Relaxed structures: R-3m Th3N4(0001) on Fm-3m Mg2Si(111)

4 cells of Th3N4(0001) on 3 of Mg2Si(111), with [11-20] along [1-21]; the film is strained by +0.0% and +0.0% in the plane and +0.1% along its normal. The learned potential PET-MAD placed the film on the substrate, for up to three pairs of terminations. DFT then relaxed up to 6 Å on each side of the interface, with the rest of the substrate held and the rest of the film rigid, and the same atoms of each slab alone.

The interface (42 Mg, 32 N, 21 Si and 24 Th atoms), relaxed in r2SCAN+rVV10:
119
Lattice="0 7.7426 0 -6.7053 -3.8713 0 0 0 56" pbc="T T F"
Mg -2.235 -1.288 7.02
Mg -4.47 2.583 7.02
Mg 0 2.583 7.02
Si -4.47 0.001 7.699
Si 0 0.001 7.699
Si -2.235 3.872 7.699
Mg -4.469 -2.58 8.69
Mg -6.704 1.291 8.69
Mg -2.234 1.291 8.69
Mg -6.704 -3.871 10.469
Mg -4.469 0 10.469
Mg -2.234 3.872 10.469
Si -4.47 -2.58 11.402
Si -2.235 1.291 11.402
Si 0.001 5.162 11.402
Mg -2.235 -1.29 12.298
Mg -4.47 2.581 12.298
Mg 0 2.581 12.298
Mg -4.47 -2.581 14.123
Mg -2.235 1.29 14.123
Mg 0 5.162 14.123
Si -2.235 -1.29 15.035
Si -4.47 2.581 15.035
Si 0 2.581 15.035
Mg -4.47 0 15.948
Mg 0 0 15.948
Mg -2.235 3.871 15.948
Mg -2.235 -1.29 17.773
Mg -4.47 2.581 17.773
Mg 0 2.581 17.773
Si -4.47 0 18.685
Si 0 0 18.685
Si -2.235 3.871 18.685
Mg -4.47 -2.581 19.598
Mg -2.235 1.29 19.598
Mg 0 5.162 19.598
Mg -4.47 0 21.423
Mg 0 0 21.423
Mg -2.235 3.871 21.423
Si -4.47 -2.581 22.335
Si -2.235 1.29 22.335
Si 0 5.162 22.335
Mg -2.235 -1.29 23.248
Mg -4.47 2.581 23.248
Mg 0 2.581 23.248
Mg -4.47 -2.581 25.072
Mg -2.235 1.29 25.072
Mg 0 5.162 25.072
Si -6.688 -1.277 26
Si -2.256 -1.282 26
Si -4.467 2.559 26
Mg -4.47 0 26.814
Mg 0.001 0 26.877
Mg -2.235 3.871 26.926
Mg -6.591 -1.193 28.787
Mg -2.376 -1.241 28.788
Mg -4.441 2.434 28.787
Si -6.704 3.871 29.49
Si -2.234 3.871 29.586
Si -4.469 0 30.34
Mg -1.887 1.398 30.589
Mg -4.549 4.807 30.589
Mg -0.265 5.407 30.588
N -1.315 1.796 32.6
N -4.488 4.114 32.6
N -0.892 5.7 32.599
Th -3.489 2.067 33.273
Th -0.038 3.682 33.27
Th -6.703 3.869 33.313
Th -3.164 5.86 33.271
N -4.465 -0.002 33.693
N -2.233 3.87 34.827
N -5.769 -2.084 35.138
N -2.005 -0.09 35.133
N -5.619 2.17 35.135
Th -4.468 -0.003 36.162
Th -1.118 1.878 36.33
Th -4.512 3.902 36.33
Th -1.062 5.83 36.329
N -6.701 -0.002 37.481
N -3.348 1.933 37.481
N -6.701 3.869 37.481
N -3.348 5.805 37.481
Th -5.584 -1.935 39.326
Th -2.232 0 39.326
Th -5.584 1.936 39.326
Th -2.232 3.871 39.326
N -4.468 -0.001 39.901
N -1.115 1.935 39.901
N -4.468 3.871 39.901
N -1.115 5.806 39.901
N -5.58 -1.939 41.779
N -2.227 -0.004 41.779
N -5.58 1.932 41.779
N -2.227 3.868 41.779
Th -4.463 -0.003 42.355
Th -1.11 1.932 42.355
Th -4.463 3.868 42.355
Th -1.11 5.804 42.355
N -6.698 -0.003 44.202
N -3.345 1.933 44.202
N -6.698 3.868 44.202
N -3.345 5.804 44.202
Th -5.598 -1.947 45.384
Th -2.245 -0.011 45.384
Th -5.598 1.925 45.384
Th -2.245 3.86 45.384
N -4.464 -0.002 46.597
N -1.111 1.933 46.597
N -4.464 3.869 46.597
N -1.111 5.805 46.597
Th -3.372 -1.94 48.418
Th -0.019 -0.004 48.418
Th -3.372 1.932 48.418
Th -0.019 3.867 48.418
N -5.608 -1.942 48.991
N -2.255 -0.006 48.991
N -5.608 1.93 48.991
N -2.255 3.865 48.991

The strained slab of R-3m Th3N4(0001) alone (32 N and 24 Th atoms), relaxed in r2SCAN+rVV10:
56
Lattice="0 7.7426 0 -6.7053 -3.8713 0 0 0 30.24" pbc="T T F"
N -4.463 0 7.029
N -1.111 1.935 7.029
N -4.463 3.871 7.028
N -1.111 5.807 7.029
Th -6.699 -0.001 7.564
Th -3.346 1.935 7.564
Th -6.699 3.87 7.564
Th -3.346 5.806 7.564
N -5.58 -1.935 9.385
N -2.227 0 9.386
N -5.579 1.937 9.385
N -2.227 3.872 9.385
Th -4.462 0 10.565
Th -1.109 1.936 10.565
Th -4.463 3.871 10.566
Th -1.11 5.808 10.565
N -6.698 -0.001 11.759
N -3.345 1.935 11.759
N -6.698 3.871 11.759
N -3.345 5.806 11.759
Th -5.581 -1.934 13.605
Th -2.229 0.002 13.605
Th -5.581 1.937 13.605
Th -2.229 3.873 13.605
N -4.465 0.001 14.18
N -1.112 1.937 14.18
N -4.465 3.872 14.18
N -1.112 5.808 14.18
N -5.577 -1.938 16.057
N -2.224 -0.002 16.057
N -5.577 1.934 16.057
N -2.224 3.869 16.057
Th -4.46 -0.002 16.633
Th -1.107 1.934 16.633
Th -4.46 3.869 16.633
Th -1.107 5.805 16.633
N -6.695 -0.001 18.481
N -3.342 1.934 18.481
N -6.695 3.87 18.481
N -3.342 5.806 18.481
Th -5.595 -1.945 19.663
Th -2.242 -0.009 19.663
Th -5.595 1.926 19.663
Th -2.242 3.862 19.663
N -4.461 -0.001 20.875
N -1.108 1.935 20.875
N -4.461 3.871 20.875
N -1.108 5.806 20.875
Th -3.369 -1.938 22.697
Th -0.016 -0.002 22.697
Th -3.369 1.933 22.697
Th -0.016 3.869 22.697
N -5.605 -1.94 23.27
N -2.252 -0.004 23.27
N -5.605 1.931 23.27
N -2.252 3.867 23.27
